Relaxed surfaces of FeGa2Ge (P42nm)

Miller indices refer to the conventional cell with roughly a = 6.2 Å, c = 6.5 Å. A slab's termination, or an adsorbate's site, needn't be the most stable one. Unless it was free, the lattice is the bulk crystal's, which may come from another functional.

A (111) slab (12 Fe, 24 Ga and 12 Ge atoms), relaxed in r2SCAN with the first 16 atoms held:
48
Lattice="8.7657 0 0 4.3828 7.8045 0 0 0 24.2311" pbc="T T F"
Ge 8.766 2.478 10.696
Ga 6.574 4.256 10.752
Ga 10.957 4.256 10.752
Ga 4.383 6.107 10.98
Ga 3.042 1.727 11.684
Ga 5.723 1.727 11.684
Fe 8.766 7.503 11.987
Ga 8.766 5.152 12.388
Ga 6.574 6.928 12.565
Ga 10.957 6.928 12.565
Ge 8.766 1.087 12.746
Fe 7.376 3.151 12.65
Fe 10.156 3.151 12.65
Fe 4.383 6.603 13.314
Ge 3.144 4.454 13.535
Ge 5.622 4.454 13.535
Ge 4.383 5.045 6.877
Ga 6.489 6.741 7.112
Ga 11.042 6.741 7.112
Ga 8.766 7.771 7.417
Ga 7.426 4.206 8.18
Ga 10.105 4.206 8.18
Fe 8.766 2.311 8.458
Ga 2.236 1.611 8.563
Ga 6.53 1.611 8.563
Ga 4.383 7.708 8.641
Ge 4.383 3.608 9.05
Fe 5.76 5.637 9.092
Fe 11.771 5.637 9.092
Fe 4.383 1.261 9.583
Ge 7.404 7.072 9.935
Ge 10.127 7.072 9.935
Ge 4.383 0.152 14.268
Ga 2.094 1.854 14.451
Ga 6.672 1.854 14.451
Ga 8.766 3.647 14.606
Fe 4.383 4.919 15.476
Ga 5.729 6.938 15.494
Ga 11.802 6.938 15.494
Fe 3.056 0.611 16.116
Fe 5.71 0.611 16.116
Ga 4.383 2.66 16.262
Ga 6.501 4.616 16.533
Ga 11.03 4.616 16.533
Fe 8.766 3.832 16.843
Ge 8.766 6.386 16.754
Ge 1.505 2.035 17.076
Ge 7.261 2.035 17.076

A (100) slab (16 Fe, 32 Ga and 16 Ge atoms), relaxed in r2SCAN:
64
Lattice="6.1983 0 0 0 12.9153 0 0 0 26.5366" pbc="T T F"
Ga 5.857 5.929 6.814
Ga 0.114 3.401 6.87
Ga 2.301 1.602 8.03
Ge 2.155 5.122 7.963
Ga 2.356 8.119 7.978
Ge 2.241 11.276 8.105
Fe 3.842 12.814 8.139
Fe 4.034 6.54 8.18
Ge 5.478 8.238 8.775
Ga 5.382 11.171 8.901
Ge 5.396 1.587 9.032
Fe 1.076 3.297 9.133
Ga 5.231 4.782 9.198
Fe 1.083 9.67 9.219
Ga 3.179 3.174 10.102
Ga 3.248 9.618 10.156
Ga 3.203 6.453 10.266
Ga 3.201 12.811 10.274
Ge 0.862 1.593 10.937
Fe 5.28 3.293 11.093
Ga 1.02 4.798 11.065
Ge 0.938 8.224 11.119
Ga 0.918 11.323 11.07
Fe 5.314 9.728 11.168
Fe 2.146 0.069 12.315
Ga 4.063 1.613 12.297
Fe 2.072 6.571 12.287
Ga 4.072 8.053 12.326
Ge 3.953 4.823 12.404
Ge 4.026 11.321 12.406
Ga 0.04 3.167 13.198
Ga 6.165 6.411 13.247
Ga 6.159 9.625 13.338
Ga 0.034 12.869 13.289
Ge 2.173 4.864 14.131
Ge 2.245 11.281 14.132
Fe 4.126 0.113 14.25
Ga 2.126 1.596 14.211
Fe 4.053 6.527 14.222
Ga 2.135 8.071 14.24
Ge 5.26 1.767 15.418
Fe 0.884 3.27 15.368
Fe 0.919 9.75 15.444
Ga 5.28 4.866 15.466
Ga 5.179 11.256 15.471
Ge 5.336 8.05 15.6
Ga 2.997 6.353 16.262
Ga 2.995 12.911 16.271
Ga 2.951 3.16 16.381
Ga 3.02 9.632 16.435
Fe 5.115 3.213 17.318
Ga 0.967 11.24 17.339
Fe 5.122 9.754 17.403
Ge 0.803 8.045 17.505
Ga 0.816 4.713 17.636
Ge 0.721 1.78 17.762
Fe 2.164 0.083 18.357
Ge 3.957 4.818 18.431
Fe 2.357 6.356 18.397
Ga 3.897 8.059 18.506
Ga 3.842 1.661 18.558
Ge 4.043 11.579 18.573
Ga 6.084 9.859 19.666
Ga 0.341 12.387 19.722

A (111) slab (24 Fe, 48 Ga and 24 Ge atoms), relaxed in r2SCAN with the first 38 atoms held:
96
Lattice="8.951 0 0 0.3667 15.2859 0 0 0 25.0194" pbc="T T F"
Ge 2.161 1.213 10.696
Ge 6.819 8.856 10.696
Ga 4.784 0.173 10.752
Ga 2.638 3.995 10.752
Ga 0.492 7.816 10.752
Ga 7.297 11.638 10.752
Ga 3.179 6.812 10.98
Ga 7.838 14.455 10.98
Ga 8.967 3.498 11.684
Ga 7.655 5.836 11.684
Ga 4.675 11.141 11.684
Ga 3.362 13.479 11.684
Fe 6.542 3.674 11.987
Fe 2.25 11.317 11.987
Ga 4.492 2.522 12.388
Ga 9.151 10.165 12.388
Ga 7.114 1.482 12.565
Ga 4.968 5.303 12.565
Ga 2.821 9.124 12.565
Ga 0.675 12.946 12.565
Fe 3.428 0.331 12.65
Ge 0.948 0.532 12.746
Fe 2.067 2.755 12.65
Fe 8.087 7.974 12.65
Ge 5.606 8.175 12.746
Fe 6.726 10.398 12.65
Fe 3.612 7.055 13.314
Fe 8.27 14.698 13.314
Ge 2.344 4.922 13.535
Ge 1.131 7.082 13.535
Ge 7.003 12.565 13.535
Ge 5.79 14.725 13.535
Ge 6.819 3.83 14.323
Ge 2.527 11.473 14.323
Ga 0.492 2.79 14.379
Ga 7.297 6.611 14.379
Ga 5.151 10.433 14.379
Ga 3.005 14.254 14.379
Ge 6.897 13.913 6.862
Ga 7.048 1.243 7.103
Ga 0.442 13.014 7.081
Ga 4.802 5.058 7.243
Ga 2.511 9.137 7.237
Ga 6.871 3.713 7.448
Ga 2.487 11.613 7.401
Ga 2.928 3.25 8.134
Ga 8.924 8.43 8.126
Ga 4.328 0.938 8.196
Ga 7.664 10.837 8.187
Fe 2.01 1.128 8.456
Ga 4.495 7.56 8.502
Fe 6.636 8.755 8.461
Ga 0.307 2.723 8.621
Ga 7.105 6.471 8.634
Ga 4.951 10.358 8.587
Ga 2.88 14.143 8.575
Ga 9.24 15.233 8.684
Fe 6.382 0.112 9.091
Fe 3.401 5.37 9.072
Ge 1.026 5.614 9.074
Fe 2.044 7.794 9.07
Fe 8.106 12.999 9.089
Ge 5.664 13.221 9.07
Fe 7.955 4.461 9.605
Fe 3.604 12.084 9.587
Ge 6.789 2.284 9.922
Ge 5.476 4.594 9.947
Ge 1.209 12.307 9.943
Ge 2.542 9.905 9.974
Ga 3.11 1.765 14.605
Ga 7.785 9.38 14.602
Ga 7.593 0.806 15.34
Ga 0.354 13.709 15.338
Ga 4.546 6.048 15.5
Fe 2.127 6.223 15.476
Ga 3.244 8.379 15.494
Fe 6.89 13.918 15.685
Fe 7.972 2.941 16.123
Fe 6.658 5.27 16.12
Fe 3.693 10.586 16.122
Fe 2.382 12.935 16.125
Ga 4.811 12.751 16.238
Ga 0.148 5.112 16.259
Ga 5.07 0.404 16.429
Ga 7.652 11.763 16.432
Ga 2.894 4.225 16.519
Ga 0.828 7.92 16.52
Fe 3.297 1.876 16.842
Ge 5.551 3.147 16.825
Fe 7.978 9.481 16.839
Ge 1.303 10.754 16.831
Ge 1.012 2.299 17.069
Ge 7.151 7.306 17.05
Ge 5.684 9.936 17.061
Ge 2.856 14.971 17.08
Ge 7.68 14.374 17.721

A (101) slab (12 Fe, 24 Ga and 12 Ge atoms), relaxed in r2SCAN with the first 16 atoms held:
48
Lattice="6.1983 0 0 0 8.951 0 0 0 26.9918" pbc="T T F"
Ge 5.322 2.161 11.542
Ge 3.975 6.636 11.542
Fe 0.983 3.428 12.61
Fe 2.116 7.904 12.61
Ge 0.876 0.948 12.806
Ge 2.223 5.423 12.806
Ga 3.099 2.638 13.214
Ga 0 7.114 13.214
Ga 4.047 0.016 13.68
Ga 5.25 4.492 13.68
Fe 5.215 2.067 14.028
Fe 4.082 6.542 14.028
Ga 0.948 3.179 15.047
Ga 2.151 7.655 15.047
Ga 0 0.492 15.45
Ga 3.099 4.968 15.45
Ge 3.82 2.762 7.109
Ge 5.477 7.237 7.109
Ge 2.127 0.96 8.326
Ge 0.972 5.436 8.326
Ga 6.041 2.516 8.387
Fe 2.001 3.36 8.358
Ga 3.256 6.991 8.387
Fe 1.098 7.835 8.358
Ga 3.94 4.468 9.201
Ga 5.358 8.943 9.201
Fe 4.043 1.919 9.565
Fe 5.255 6.394 9.565
Ga 2.154 2.933 10.631
Ga 0.945 7.409 10.631
Ga 3.056 0.159 10.784
Ga 0.043 4.635 10.784
Ge 4.142 2.513 16.067
Ge 5.155 6.989 16.067
Fe 2.088 3.563 16.982
Fe 1.011 8.038 16.982
Ge 2.049 1.145 17.266
Ge 1.05 5.621 17.266
Ga 6.177 2.784 18.163
Ga 3.12 7.259 18.163
Fe 3.914 2.143 18.333
Fe 5.384 6.618 18.333
Ga 5.195 0.135 18.381
Ga 4.103 4.611 18.381
Ga 2.109 3.395 19.578
Ga 0.991 7.871 19.578
Ga 2.642 0.805 19.868
Ga 0.457 5.28 19.868

A (001) slab (16 Fe, 32 Ga and 16 Ge atoms), relaxed in r2SCAN with the first 24 atoms held:
64
Lattice="6.1983 0 0 0 12.3966 0 0 0 27.0553" pbc="T T F"
Ga 3.099 0 11.868
Ga 0 3.099 11.868
Ga 3.099 6.198 11.868
Ga 0 9.297 11.868
Fe 0.983 0.983 12.02
Fe 5.215 5.215 12.02
Fe 0.983 7.181 12.02
Fe 5.215 11.414 12.02
Ga 5.25 0.948 13.528
Ga 0.948 5.25 13.528
Ga 5.25 7.146 13.528
Ga 0.948 11.449 13.528
Ge 2.223 2.223 13.594
Ge 3.975 3.975 13.594
Ge 2.223 8.422 13.594
Ge 3.975 10.173 13.594
Ga 3.099 0 15.097
Ga 0 3.099 15.097
Ga 3.099 6.198 15.097
Ga 0 9.297 15.097
Fe 4.082 2.116 15.249
Fe 2.116 4.082 15.249
Fe 4.082 8.314 15.249
Fe 2.116 10.28 15.249
Ge 2.152 2.262 7.187
Ge 3.936 4.046 7.187
Ge 2.152 8.461 7.187
Ge 3.936 10.245 7.187
Ga 5.71 0.489 7.686
Ga 5.71 6.687 7.686
Ga 2.952 0.028 8.429
Ga 6.171 3.247 8.428
Ga 2.952 6.226 8.429
Ga 6.171 9.445 8.428
Fe 4.113 2.085 8.843
Fe 4.113 8.283 8.843
Fe 2.114 4.084 8.939
Fe 2.114 10.283 8.939
Ga 2.122 2.121 10.258
Ga 4.077 4.076 10.257
Ga 2.122 8.32 10.258
Ga 4.077 10.274 10.257
Ge 0.901 5.297 10.431
Ge 0.901 11.495 10.431
Ge 5.25 0.948 10.497
Ge 5.25 7.146 10.497
Ga 2.169 2.168 16.799
Ga 4.03 4.03 16.799
Ga 2.169 8.366 16.799
Ga 4.03 10.228 16.799
Ge 5.203 0.995 16.96
Ge 0.996 5.202 16.959
Ge 5.203 7.193 16.96
Ge 0.996 11.401 16.959
Fe 0.949 0.948 18.251
Fe 5.251 5.249 18.251
Fe 0.949 7.146 18.251
Fe 5.251 11.448 18.251
Ga 0.002 3.099 18.642
Ga 3.099 6.196 18.643
Ga 0.002 9.298 18.642
Ga 3.099 12.394 18.643
Ga 0.018 6.18 20.085
Ga 0.018 12.379 20.085

A (110) slab (24 Fe, 48 Ga and 24 Ge atoms), relaxed in r2SCAN:
96
Lattice="8.7657 0 0 0 12.9153 0 0 0 27.2885" pbc="T T F"
Ge 1.511 8.016 7.253
Ge 7.255 8.016 7.253
Fe 3.075 9.639 7.341
Fe 5.691 9.639 7.341
Ga 1.426 11.271 7.293
Ga 7.339 11.271 7.293
Ge 4.383 4.738 8.157
Ga 4.383 7.888 8.261
Ge 4.383 11.328 8.253
Fe 0 6.704 8.484
Fe 0 12.646 8.561
Ga 2.222 0.324 9.046
Ga 6.544 0.324 9.046
Ga 4.383 2.101 8.989
Ga 2.159 3.315 9.111
Ga 6.607 3.315 9.111
Ga 2.226 6.255 9.173
Ga 6.54 6.255 9.173
Ga 2.272 9.696 9.415
Ga 6.493 9.696 9.415
Ge 0 4.72 9.89
Ga 0 1.666 9.957
Fe 4.383 12.892 10.042
Fe 4.383 6.357 10.108
Ga 0 8.201 10.164
Ge 0 11.151 10.187
Fe 1.335 3.207 11.444
Fe 7.431 3.207 11.444
Ga 3.035 4.846 11.421
Ga 5.731 4.846 11.421
Ga 3.016 11.446 11.405
Ga 5.75 11.446 11.405
Ge 3.067 1.577 11.47
Ge 5.699 1.577 11.47
Ge 3.132 7.996 11.45
Ge 5.634 7.996 11.45
Fe 1.388 9.705 11.544
Fe 7.378 9.705 11.544
Ga 0 1.573 12.692
Ge 0 4.772 12.72
Ga 0 8.183 12.843
Fe 4.383 6.352 12.899
Ge 0 11.107 12.889
Fe 4.383 12.913 12.874
Ga 2.068 3.294 13.639
Ga 6.697 3.294 13.639
Ga 2.179 6.51 13.591
Ga 6.587 6.51 13.591
Ga 2.315 9.751 13.649
Ga 6.451 9.751 13.649
Ga 2.204 0.053 13.698
Ga 6.562 0.053 13.698
Ga 4.383 1.726 14.446
Ge 4.383 4.649 14.4
Fe 0 6.455 14.415
Fe 0 12.809 14.389
Ga 4.383 8.03 14.597
Ge 4.383 11.23 14.569
Fe 2.995 3.248 15.744
Fe 5.771 3.248 15.744
Ge 1.251 1.538 15.838
Ge 7.515 1.538 15.838
Ge 1.316 8.035 15.818
Ge 7.45 8.035 15.818
Fe 3.048 9.664 15.844
Fe 5.718 9.664 15.844
Ga 1.367 4.988 15.884
Ga 7.399 4.988 15.884
Ga 1.348 11.303 15.868
Ga 7.418 11.303 15.868
Ga 4.383 1.743 17.124
Ge 4.383 4.693 17.102
Fe 0 6.435 17.247
Fe 0 12.814 17.181
Ga 4.383 8.124 17.332
Ge 4.383 11.178 17.399
Ga 2.11 3.238 17.874
Ga 6.655 3.238 17.874
Ga 2.157 12.712 18.116
Ga 6.609 12.712 18.116
Ga 2.161 6.782 18.243
Ga 6.605 6.782 18.243
Ga 2.224 9.773 18.177
Ga 6.542 9.773 18.177
Ga 0 8.559 18.3
Fe 4.383 6.188 18.727
Fe 4.383 0.247 18.804
Ga 0 1.431 19.027
Ge 0 4.871 19.035
Ge 0 11.195 19.132
Fe 1.308 3.181 19.948
Fe 7.457 3.181 19.948
Ge 2.872 1.559 20.035
Ge 5.894 1.559 20.035
Ga 2.957 4.813 19.996
Ga 5.809 4.813 19.996

A (110) slab (24 Fe, 48 Ga and 24 Ge atoms), relaxed in r2SCAN:
96
Lattice="8.7657 0 0 0 12.9153 0 0 0 27.2885" pbc="T T F"
Ge 1.513 8.025 7.259
Ge 7.252 8.025 7.259
Fe 3.081 9.647 7.323
Fe 5.685 9.647 7.323
Ga 1.426 11.274 7.302
Ga 7.34 11.274 7.302
Ge 4.383 4.655 8.047
Ge 4.383 11.358 8.212
Ga 4.383 7.904 8.267
Fe 0 6.696 8.423
Fe 0 12.638 8.584
Ga 4.383 2.167 8.909
Ga 2.276 6.068 8.945
Ga 6.49 6.068 8.945
Ga 2.216 0.363 9.007
Ga 6.55 0.363 9.007
Ga 2.051 3.337 9.063
Ga 6.715 3.337 9.063
Ga 2.278 9.666 9.402
Ga 6.487 9.666 9.402
Fe 4.383 0.036 9.96
Ga 0 1.672 9.98
Fe 4.383 6.401 10.114
Ga 0 8.151 10.145
Ge 0 4.967 10.16
Ge 0 11.136 10.21
Ga 3.02 11.456 11.33
Ga 5.746 11.456 11.33
Ge 3.085 1.645 11.413
Ge 5.68 1.645 11.413
Fe 1.333 3.228 11.433
Fe 7.433 3.228 11.433
Ga 3.038 4.847 11.391
Ga 5.728 4.847 11.391
Ge 2.989 7.821 11.41
Ge 5.777 7.821 11.41
Fe 1.416 9.642 11.539
Fe 7.35 9.642 11.539
Ga 0 1.635 12.712
Ge 0 4.929 12.689
Fe 4.383 0.02 12.753
Fe 4.383 6.397 12.892
Ga 0 8.143 12.877
Ge 0 11.057 12.925
Ga 2.18 0.054 13.555
Ga 6.586 0.054 13.555
Ga 2.025 3.317 13.639
Ga 6.741 3.317 13.639
Ga 2.358 9.774 13.65
Ga 6.408 9.774 13.65
Ga 2.203 6.511 13.733
Ga 6.563 6.511 13.733
Ga 4.383 1.685 14.412
Ge 4.383 4.599 14.363
Fe 0 12.854 14.396
Fe 0 6.477 14.535
Ga 4.383 8.093 14.577
Ge 4.383 11.387 14.6
Fe 2.967 3.185 15.75
Fe 5.798 3.185 15.75
Ge 1.394 1.363 15.878
Ge 7.372 1.363 15.878
Ge 1.298 8.102 15.875
Ge 7.468 8.102 15.875
Fe 3.05 9.685 15.856
Fe 5.715 9.685 15.856
Ga 1.345 11.304 15.898
Ga 7.421 11.304 15.898
Ga 1.363 4.998 15.958
Ga 7.402 4.998 15.958
Ga 4.383 1.693 17.144
Ge 4.383 4.678 17.079
Ge 4.383 11.425 17.129
Fe 0 12.858 17.175
Fe 0 6.494 17.329
Ga 4.383 8.13 17.308
Ga 2.104 3.208 17.887
Ga 6.661 3.208 17.887
Ga 2.332 9.794 18.226
Ga 6.434 9.794 18.226
Ga 2.167 6.821 18.282
Ga 6.599 6.821 18.282
Ga 2.107 12.526 18.344
Ga 6.659 12.526 18.344
Ga 0 8.625 18.38
Fe 4.383 6.181 18.704
Fe 4.383 0.239 18.865
Ga 0 1.446 19.021
Ge 0 4.9 19.077
Ge 0 11.112 19.241
Ge 2.87 1.567 20.03
Ge 5.896 1.567 20.03
Fe 1.302 3.189 19.965
Fe 7.464 3.189 19.965
Ga 2.957 4.816 19.987
Ga 5.809 4.816 19.987
